Relaxed structures: Cmcm CaTi2O4(001) on Cmcm V2B3(010)

3 cells of CaTi2O4(001) on 5 of V2B3(010), with [3-10] along [10-2]; the film is strained by +2.2% and −1.8% in the plane and +0.2% along its normal. The learned potential PET-MAD placed the film on the substrate, for up to three pairs of terminations. DFT then relaxed up to 6 Å on each side of the interface, with the rest of the substrate held and the rest of the film rigid, and the same atoms of each slab alone.

The interface (60 B, 9 Ca, 36 O, 18 Ti and 40 V atoms), relaxed in r2SCAN+rVV10:
163
Lattice="-5.9362 3.0202 0 -2.9681 -6.0405 0 0 0 44.8" pbc="T T F"
V -5.193 -4.532 6.575
V -8.161 -1.512 6.575
V -5.193 -1.512 6.575
V -2.225 -1.512 6.575
V -5.193 1.508 6.575
B -6.676 -3.026 7.085
B -3.707 -3.026 7.085
B -6.676 -0.005 7.085
B -3.707 -0.006 7.085
B -0.739 -0.006 7.085
B -8.162 -3.021 8.055
B -5.193 -3.021 8.055
B -2.225 -3.021 8.055
B -5.193 -0.001 8.055
B -2.225 -0.001 8.055
V -3.71 -4.53 8.961
V -6.678 -1.509 8.961
V -3.71 -1.509 8.961
V -0.742 -1.509 8.961
V -3.71 1.511 8.961
B -8.162 -3.021 9.787
B -5.194 -3.021 9.787
B -2.226 -3.021 9.787
B -5.194 -0.001 9.787
B -2.226 -0.001 9.787
B -6.678 -3.02 10.645
B -3.71 -3.02 10.645
B -6.678 0 10.645
B -3.71 0 10.645
B -0.742 0 10.645
V -5.194 -4.53 11.506
V -2.226 -4.53 11.506
V -5.194 -1.51 11.506
V -2.226 -1.51 11.506
V -5.194 1.51 11.506
B -6.678 -3.02 12.369
B -3.71 -3.02 12.369
B -6.678 0 12.369
B -3.71 0 12.369
B -0.742 0 12.369
B -8.162 -3.02 13.309
B -5.194 -3.02 13.309
B -2.226 -3.02 13.309
B -5.194 0 13.309
B -2.226 0 13.309
V -3.71 -4.53 13.972
V -6.678 -1.51 13.972
V -3.71 -1.51 13.972
V -0.742 -1.51 13.972
V -3.71 1.51 13.972
V -8.162 -3.02 15.616
V -5.194 -3.02 15.616
V -2.226 -3.02 15.616
V -5.194 0 15.616
V -2.226 0 15.616
B -3.71 -4.53 16.278
B -6.678 -1.51 16.278
B -3.71 -1.51 16.278
B -0.742 -1.51 16.278
B -3.71 1.51 16.278
B -5.194 -4.53 17.219
B -2.226 -4.53 17.219
B -5.194 -1.51 17.219
B -2.226 -1.51 17.219
B -5.194 1.51 17.219
V -6.678 -3.02 18.082
V -3.71 -3.02 18.082
V -6.678 0 18.082
V -3.71 0 18.082
V -0.742 0 18.082
B -5.191 -4.528 18.945
B -8.158 -1.509 18.944
B -5.191 -1.511 18.943
B -2.232 -1.513 18.942
B -5.201 1.509 18.941
B -3.705 -4.529 19.808
B -6.672 -1.514 19.815
B -3.709 -1.517 19.823
B -0.749 -1.51 19.808
B -3.714 1.514 19.789
V -8.16 -3.025 20.652
V -5.186 -3.017 20.656
V -2.226 -3.018 20.67
V -5.194 -0.006 20.661
V -2.22 -0.002 20.66
B -3.689 -4.52 21.541
B -0.768 -1.504 21.548
B -3.731 1.511 21.505
B -6.649 -1.521 21.556
B -3.71 -1.526 21.577
B -5.207 -4.525 22.374
B -5.223 1.528 22.429
B -8.111 -1.518 22.484
B -2.232 -1.509 22.544
B -5.171 -1.53 22.573
V -3.721 0.036 23.046
V -6.663 -3.063 23.086
V -6.693 -0.019 23.074
V -0.751 0.087 23.101
V -3.748 -3.099 23.181
O -3.873 -4.588 24.706
O -3.895 0.552 24.899
Ti -7.865 -1.863 25
O -6.747 -0.218 24.967
Ti -4.985 -1.203 25.073
Ti -2.059 -0.28 25.318
O -6.205 -2.817 25.89
O -3.147 -1.788 26.101
O -6.1 2.275 26.112
Ti -4.25 -3.513 26.385
Ti -4.352 1.491 26.512
Ti -1.263 -2.433 26.648
O -2.349 -4.199 26.916
O -2.348 0.843 26.948
O -5.274 -0.217 27.012
Ca -3.475 -5.731 28.319
Ca -6.434 -1.813 28.297
O -4.422 -2.946 28.384
Ca -3.488 -0.784 28.365
O -4.424 2.115 28.411
O -1.442 -1.84 28.469
O -2.315 -4.281 29.811
O -5.283 -0.254 29.811
O -2.315 0.753 29.811
Ti -4.228 -3.487 30.245
Ti -1.26 -2.48 30.245
Ti -4.228 1.547 30.245
O -6.082 -2.874 30.882
O -3.113 -1.867 30.882
O -6.082 2.16 30.882
Ti -7.936 -2.259 31.516
Ti -4.968 -1.252 31.516
Ti -2 -0.246 31.516
O -3.912 -4.487 31.95
O -6.88 -0.46 31.95
O -3.912 0.547 31.95
Ca -5.724 -3.971 33.391
Ca -2.756 -2.964 33.391
O -7.75 -2.82 33.391
O -4.782 -1.813 33.391
O -1.814 -0.807 33.391
Ca -5.724 1.063 33.391
O -3.908 -4.487 34.82
O -6.876 -0.46 34.82
O -3.908 0.547 34.82
Ti -7.936 -2.255 35.231
Ti -4.968 -1.248 35.231
Ti -1.999 -0.241 35.231
O -6.082 -2.873 35.871
O -3.114 -1.866 35.871
O -6.082 2.161 35.871
Ti -4.228 -3.486 36.546
Ti -1.26 -2.479 36.546
Ti -4.228 1.548 36.546
O -2.316 -4.301 36.996
O -5.284 -0.274 36.996
O -2.316 0.733 36.996
Ca -6.404 -1.898 38.232
Ca -3.436 -0.892 38.232
Ca -0.467 0.115 38.232
O -4.435 -2.846 38.272
O -1.467 -1.839 38.272
O -4.435 2.188 38.272

The strained slab of Cmcm CaTi2O4(001) alone (9 Ca, 36 O and 18 Ti atoms), relaxed in r2SCAN+rVV10:
63
Lattice="-5.9362 3.0202 0 -2.9681 -6.0405 0 0 0 26.88" pbc="T T F"
O -3.878 -4.57 6.725
O -6.846 -0.543 6.725
O -3.878 0.464 6.725
Ti -7.973 -2.119 7.281
Ti -5.005 -1.113 7.281
Ti -2.037 -0.106 7.281
O -6.101 -2.806 7.843
O -3.132 -1.799 7.843
O -6.101 2.228 7.843
Ti -4.241 -3.442 8.341
Ti -1.273 -2.436 8.341
Ti -4.241 1.591 8.341
O -2.328 -4.258 8.895
O -5.296 -0.231 8.895
O -2.328 0.776 8.895
O -4.413 -2.926 10.265
O -1.445 -1.919 10.265
Ca -6.435 -1.798 10.28
Ca -3.467 -0.791 10.28
Ca -0.499 0.215 10.28
O -4.413 2.108 10.265
O -2.313 -4.29 11.688
O -5.281 -0.263 11.688
O -2.313 0.743 11.688
Ti -4.226 -3.497 12.122
Ti -1.258 -2.49 12.122
Ti -4.226 1.537 12.122
O -6.08 -2.883 12.759
O -3.112 -1.877 12.759
O -6.08 2.15 12.759
Ti -7.934 -2.269 13.394
Ti -4.966 -1.262 13.394
Ti -1.998 -0.256 13.394
O -3.91 -4.497 13.828
O -6.878 -0.469 13.828
O -3.91 0.537 13.828
Ca -5.722 -3.981 15.268
Ca -2.754 -2.974 15.268
O -7.748 -2.83 15.268
O -4.78 -1.823 15.268
O -1.812 -0.817 15.268
Ca -5.722 1.053 15.268
O -3.906 -4.497 16.698
O -6.874 -0.47 16.698
O -3.906 0.537 16.698
Ti -7.934 -2.264 17.108
Ti -4.966 -1.258 17.108
Ti -1.998 -0.251 17.108
O -6.08 -2.883 17.748
O -3.112 -1.876 17.748
O -6.08 2.151 17.748
Ti -4.226 -3.496 18.424
Ti -1.258 -2.489 18.424
Ti -4.226 1.538 18.424
O -2.314 -4.311 18.873
O -5.282 -0.284 18.873
O -2.314 0.723 18.873
O -4.433 -2.856 20.149
Ca -6.402 -1.908 20.11
O -1.465 -1.849 20.149
Ca -3.434 -0.902 20.11
Ca -0.466 0.105 20.11
O -4.433 2.178 20.149

The interface (60 B, 9 Ca, 36 O, 18 Ti and 40 V atoms), relaxed in r2SCAN+rVV10:
163
Lattice="-5.9362 3.0202 0 -2.9681 -6.0405 0 0 0 46.08" pbc="T T F"
V -5.193 -4.532 6.998
V -8.161 -1.512 6.998
V -5.193 -1.512 6.998
V -2.225 -1.512 6.998
V -5.193 1.508 6.998
B -6.676 -3.026 7.509
B -3.707 -3.026 7.509
B -6.676 -0.005 7.509
B -3.707 -0.006 7.509
B -0.739 -0.006 7.509
B -8.162 -3.021 8.478
B -5.193 -3.021 8.478
B -2.225 -3.021 8.478
B -5.193 -0.001 8.478
B -2.225 -0.001 8.478
V -3.71 -4.53 9.384
V -6.678 -1.509 9.384
V -3.71 -1.509 9.384
V -0.742 -1.509 9.384
V -3.71 1.511 9.384
B -8.162 -3.021 10.21
B -5.194 -3.021 10.21
B -2.226 -3.021 10.21
B -5.194 -0.001 10.21
B -2.226 -0.001 10.21
B -6.678 -3.02 11.068
B -3.71 -3.02 11.068
B -6.678 0 11.068
B -3.71 0 11.068
B -0.742 0 11.068
V -5.194 -4.53 11.929
V -2.226 -4.53 11.929
V -5.194 -1.51 11.929
V -2.226 -1.51 11.929
V -5.194 1.51 11.929
B -6.678 -3.02 12.792
B -3.71 -3.02 12.792
B -6.678 0 12.792
B -3.71 0 12.792
B -0.742 0 12.792
B -8.162 -3.02 13.732
B -5.194 -3.02 13.732
B -2.226 -3.02 13.732
B -5.194 0 13.732
B -2.226 0 13.732
V -3.71 -4.53 14.395
V -6.678 -1.51 14.395
V -3.71 -1.51 14.395
V -0.742 -1.51 14.395
V -3.71 1.51 14.395
V -8.162 -3.02 16.039
V -5.194 -3.02 16.039
V -2.226 -3.02 16.039
V -5.194 0 16.039
V -2.226 0 16.039
B -3.71 -4.53 16.702
B -6.678 -1.51 16.702
B -3.71 -1.51 16.702
B -0.742 -1.51 16.702
B -3.71 1.51 16.702
B -5.194 -4.53 17.642
B -2.226 -4.53 17.642
B -5.194 -1.51 17.642
B -2.226 -1.51 17.642
B -5.194 1.51 17.642
V -6.678 -3.02 18.505
V -3.71 -3.02 18.505
V -6.678 0 18.505
V -3.71 0 18.505
V -0.742 0 18.505
B -5.194 -4.53 19.373
B -2.234 -4.539 19.368
B -5.199 -1.517 19.363
B -2.224 -1.507 19.362
B -5.184 1.516 19.366
B -6.683 -1.522 20.226
B -3.712 -1.511 20.21
B -6.672 1.519 20.215
B -3.713 -4.539 20.256
B -3.706 1.516 20.254
V -8.16 -3.022 21.09
V -5.192 -3.036 21.088
V -2.225 -3.027 21.056
V -5.196 0.006 21.06
V -2.232 0.012 21.086
B -3.719 -1.516 21.924
B -6.648 1.534 21.934
B -3.723 -4.546 22.035
B -6.708 -1.532 21.962
B -3.692 1.514 22.032
B -5.225 -1.501 22.848
B -2.209 -1.498 22.811
B -5.162 1.501 22.945
B -5.193 -4.545 23.013
B -2.254 -4.542 22.964
V -6.714 0.025 23.336
V -3.683 -2.922 23.477
V -3.726 -0.123 23.487
V -6.639 -2.943 23.632
V -0.731 -0.084 23.617
O -3.561 -1.015 25.533
O -6.471 -2.537 25.583
O -0.652 -0.209 25.59
Ca -2.459 -4.33 25.795
Ca -5.58 -0.192 25.794
Ca -2.573 1.082 25.774
O -4.338 -3.499 27.022
O -1.476 -2.54 26.972
O -4.485 1.458 27.043
Ti -3.33 -1.716 27.294
Ti -0.439 -0.747 27.408
Ti -6.323 -2.764 27.472
O -8.184 -2.191 28.126
O -5.197 -1.146 28.076
O -2.26 -0.107 28.091
Ti -4.076 -4.521 28.71
Ti -7.09 -0.515 28.705
Ti -4.12 0.481 28.704
O -3.026 -2.724 29.114
O -6.034 1.26 29.14
O -6 -3.768 29.151
O -3.912 -5.115 30.566
Ca -7.822 -3.245 30.566
Ca -4.854 -2.239 30.566
Ca -1.886 -1.232 30.566
O -6.88 -1.088 30.566
O -3.912 -0.081 30.566
O -6.01 -3.759 32.007
O -3.042 -2.753 32.007
O -6.01 1.274 32.007
Ti -4.098 -4.554 32.441
Ti -7.067 -0.527 32.441
Ti -4.098 0.479 32.441
O -8.181 -2.147 33.076
O -5.213 -1.141 33.076
O -2.244 -0.134 33.076
Ti -6.327 -2.762 33.713
Ti -3.359 -1.755 33.713
Ti -0.391 -0.748 33.713
O -4.413 -3.555 34.146
O -1.445 -2.549 34.146
O -4.413 1.478 34.146
Ca -2.594 -4.093 35.547
Ca -5.562 -0.066 35.547
Ca -2.594 0.941 35.547
O -6.511 -2.199 35.573
O -3.543 -1.192 35.573
O -0.575 -0.186 35.573
O -4.428 -3.523 36.929
O -1.459 -2.516 36.929
O -4.428 1.511 36.929
Ti -6.341 -2.715 37.488
Ti -3.373 -1.709 37.488
Ti -0.405 -0.702 37.488
O -8.206 -2.063 38.009
O -5.238 -1.056 38.009
O -2.27 -0.049 38.009
Ti -4.144 -4.387 38.534
Ti -7.112 -0.36 38.534
Ti -4.144 0.646 38.534
O -5.983 -3.827 39.104
O -3.015 -2.82 39.104
O -5.983 1.207 39.104

The strained slab of Cmcm CaTi2O4(001) alone (9 Ca, 36 O and 18 Ti atoms), relaxed in r2SCAN+rVV10:
63
Lattice="-5.9362 3.0202 0 -2.9681 -6.0405 0 0 0 26.88" pbc="T T F"
Ca -2.593 -4.166 6.717
O -6.553 -2.112 6.747
O -3.585 -1.105 6.747
Ca -5.561 -0.139 6.717
O -0.617 -0.098 6.747
Ca -2.593 0.868 6.717
O -4.428 -3.579 8.005
O -1.46 -2.572 8.005
O -4.428 1.455 8.005
Ti -6.343 -2.751 8.458
Ti -3.375 -1.745 8.458
Ti -0.407 -0.738 8.458
O -8.188 -2.168 9.168
O -5.22 -1.162 9.168
O -2.252 -0.155 9.168
Ti -4.112 -4.557 9.762
Ti -7.08 -0.53 9.762
Ti -4.112 0.477 9.762
O -6.014 -3.779 10.173
O -3.046 -2.773 10.173
O -6.014 1.254 10.173
O -3.92 -5.123 11.611
Ca -7.83 -3.253 11.611
Ca -4.862 -2.247 11.611
Ca -1.894 -1.24 11.611
O -6.888 -1.096 11.611
O -3.92 -0.089 11.611
O -6.018 -3.767 13.052
O -3.05 -2.761 13.052
O -6.018 1.266 13.052
Ti -4.107 -4.562 13.486
Ti -7.075 -0.535 13.486
Ti -4.107 0.471 13.486
O -8.189 -2.155 14.121
O -5.221 -1.149 14.121
O -2.253 -0.142 14.121
Ti -6.335 -2.77 14.758
Ti -3.367 -1.763 14.758
Ti -0.399 -0.756 14.758
O -4.422 -3.563 15.192
O -1.454 -2.557 15.192
O -4.422 1.47 15.192
Ca -2.602 -4.101 16.592
O -6.52 -2.207 16.619
O -3.552 -1.2 16.619
O -0.584 -0.194 16.619
Ca -5.571 -0.074 16.592
Ca -2.602 0.933 16.592
O -4.436 -3.531 17.974
O -1.468 -2.524 17.974
O -4.436 1.503 17.974
Ti -6.349 -2.723 18.534
Ti -3.381 -1.717 18.534
Ti -0.413 -0.71 18.534
O -8.215 -2.071 19.055
O -5.247 -1.064 19.055
O -2.279 -0.057 19.055
Ti -4.152 -4.395 19.579
Ti -7.12 -0.368 19.579
Ti -4.152 0.639 19.579
O -5.992 -3.835 20.15
O -3.023 -2.828 20.15
O -5.992 1.199 20.15
